Relaxed structures: I4/mmm Ba4As2O(001) on 4H SiC(11-20)

2 cells of Ba4As2O(001) on 1 of SiC(11-20), with [010] along [1-100]; the film is strained by +3.7% and −2.0% in the plane and −0.3% along its normal. The learned potential PET-MAD placed the film on the substrate, for up to three pairs of terminations. DFT then relaxed up to 6 Å on each side of the interface, with the rest of the substrate held and the rest of the film rigid, and the same atoms of each slab alone.

The interface (12 As, 24 Ba, 48 C, 6 O and 48 Si atoms), relaxed in r2SCAN+rVV10:
138
Lattice="5.3243 0 0 0 10.0628 0 0 0 56" pbc="T T F"
C 2.645 1.851 6.97
C 2.679 6.88 6.974
C 0.902 4.351 7.051
C 4.418 9.383 7.053
Si 2.85 0.123 7.212
Si 1.081 2.62 7.239
Si 2.468 5.153 7.215
Si 4.242 7.652 7.241
C 5.302 1.866 8.508
Si 3.545 2.509 8.461
C 3.55 4.388 8.505
Si 5.302 5.022 8.486
C 0.02 6.898 8.508
Si 1.777 7.544 8.461
C 1.769 9.423 8.505
Si 0.018 10.053 8.488
C 2.665 1.886 10.045
C 2.658 6.919 10.044
Si 0.885 2.518 10.076
C 0.871 4.41 10.057
Si 2.649 5.029 10.072
Si 4.438 7.549 10.076
C 4.45 9.441 10.06
Si 2.672 10.06 10.072
C 5.322 1.882 11.597
Si 3.547 2.513 11.59
C 3.547 4.406 11.593
Si 5.322 5.027 11.596
C 0.002 6.913 11.596
Si 1.776 7.545 11.59
C 1.777 9.437 11.594
Si 0.002 10.059 11.596
C 2.662 1.884 13.13
Si 0.887 2.515 13.13
C 0.887 4.407 13.13
Si 2.662 5.03 13.13
C 2.662 6.916 13.13
Si 4.437 7.546 13.13
C 4.437 9.438 13.13
Si 2.662 10.062 13.13
C 0 1.884 14.668
Si 3.549 2.515 14.668
C 3.549 4.407 14.668
Si 0 5.03 14.668
C 0 6.916 14.668
Si 1.775 7.546 14.668
C 1.775 9.438 14.668
Si 0 10.062 14.668
C 2.662 1.884 16.204
Si 0.887 2.515 16.204
C 0.887 4.407 16.204
Si 2.662 5.03 16.204
C 2.662 6.916 16.204
Si 4.437 7.546 16.204
C 4.437 9.438 16.204
Si 2.662 10.062 16.204
C 0 1.884 17.741
Si 3.549 2.515 17.741
C 3.549 4.407 17.741
Si 0 5.03 17.741
C 0 6.916 17.741
Si 1.775 7.546 17.741
C 1.775 9.438 17.741
Si 0 10.062 17.741
C 2.662 1.881 19.272
Si 0.888 2.514 19.28
C 0.885 4.407 19.295
Si 2.661 5.027 19.277
C 2.663 6.912 19.272
Si 4.437 7.546 19.28
C 4.44 9.439 19.296
Si 2.663 10.058 19.277
C 0.017 1.886 20.817
Si 3.565 2.521 20.781
C 3.542 4.411 20.808
C 5.308 6.918 20.818
Si 1.76 7.552 20.781
C 1.782 9.442 20.808
Si 5.322 5.029 20.852
Si 0.003 10.06 20.852
C 2.675 1.866 22.357
Si 0.912 2.507 22.385
C 0.899 4.389 22.415
Si 2.651 5.011 22.377
C 2.649 6.897 22.357
Si 4.413 7.538 22.385
C 4.426 9.42 22.416
Si 2.674 10.043 22.377
Si 3.846 2.685 23.523
Si 1.478 7.716 23.524
C 3.584 4.389 23.83
C 1.74 9.42 23.83
C 0.033 1.844 23.886
C 5.291 6.876 23.885
Si 0.013 0.003 23.99
Si 5.311 5.034 23.99
Ba 2.084 1.715 25.791
Ba 3.241 6.745 25.791
As 0.438 4.628 26.411
As 4.885 9.66 26.411
Ba 2.711 4.478 28.736
Ba 2.609 9.509 28.733
Ba 5.249 1.997 28.876
Ba 0.073 7.029 28.876
O 2.558 1.965 29.053
O 2.766 6.997 29.054
As 5.324 4.506 31.08
As 5.324 9.537 31.08
Ba 2.661 1.99 31.756
Ba 2.661 7.022 31.756
Ba 5.324 4.506 34.331
Ba 5.324 9.537 34.331
As 2.661 1.99 35.007
As 2.661 7.022 35.007
Ba 5.324 1.99 37.341
Ba 2.661 4.506 37.341
O 5.324 4.506 37.341
Ba 5.324 7.022 37.341
Ba 2.661 9.537 37.341
O 5.324 9.537 37.341
As 2.661 1.99 39.676
As 2.661 7.022 39.676
Ba 5.324 4.506 40.352
Ba 5.324 9.537 40.352
Ba 2.661 1.99 42.926
Ba 2.661 7.022 42.926
As 5.324 4.506 43.602
As 5.324 9.537 43.602
Ba 2.66 4.509 46.015
Ba 2.66 9.541 46.015
Ba 5.323 1.991 46.147
Ba 5.323 7.022 46.147
O 2.664 1.993 46.495
O 2.664 7.024 46.495
As 5.321 4.502 48.324
As 5.321 9.534 48.324
Ba 2.663 2.004 49.045
Ba 2.663 7.036 49.045

The strained slab of I4/mmm Ba4As2O(001) alone (12 As, 24 Ba and 6 O atoms), relaxed in r2SCAN+rVV10:
42
Lattice="5.3243 0 0 0 10.0628 0 0 0 38.4" pbc="T T F"
Ba 2.677 2.015 7.554
Ba 2.669 7.038 7.554
As 5.319 4.517 8.223
As 5.319 9.547 8.224
O 2.666 2.005 10.098
O 2.663 7.034 10.099
Ba 0 2.002 10.401
Ba 5.322 7.035 10.402
Ba 2.655 4.52 10.539
Ba 2.655 9.551 10.53
As 0.002 4.518 12.939
As 0.002 9.55 12.939
Ba 2.664 2.002 13.615
Ba 2.664 7.034 13.615
Ba 0.002 4.518 16.189
Ba 0.002 9.55 16.189
As 2.664 2.002 16.866
As 2.664 7.034 16.866
Ba 0.002 2.002 19.2
O 0.002 4.518 19.2
Ba 2.664 4.518 19.2
Ba 0.002 7.034 19.2
O 0.002 9.55 19.2
Ba 2.664 9.55 19.2
As 2.664 2.002 21.534
As 2.664 7.034 21.534
Ba 0.002 4.518 22.211
Ba 0.002 9.55 22.211
Ba 2.664 2.002 24.785
Ba 2.664 7.034 24.785
As 0.002 4.518 25.461
As 0.002 9.55 25.461
Ba 2.663 4.521 27.874
Ba 2.663 9.553 27.874
Ba 0.002 2.003 28.006
Ba 0.002 7.034 28.006
O 2.667 2.005 28.353
O 2.667 7.037 28.353
As 5.323 4.514 30.182
As 5.323 9.546 30.182
Ba 2.666 2.017 30.904
Ba 2.666 7.048 30.904
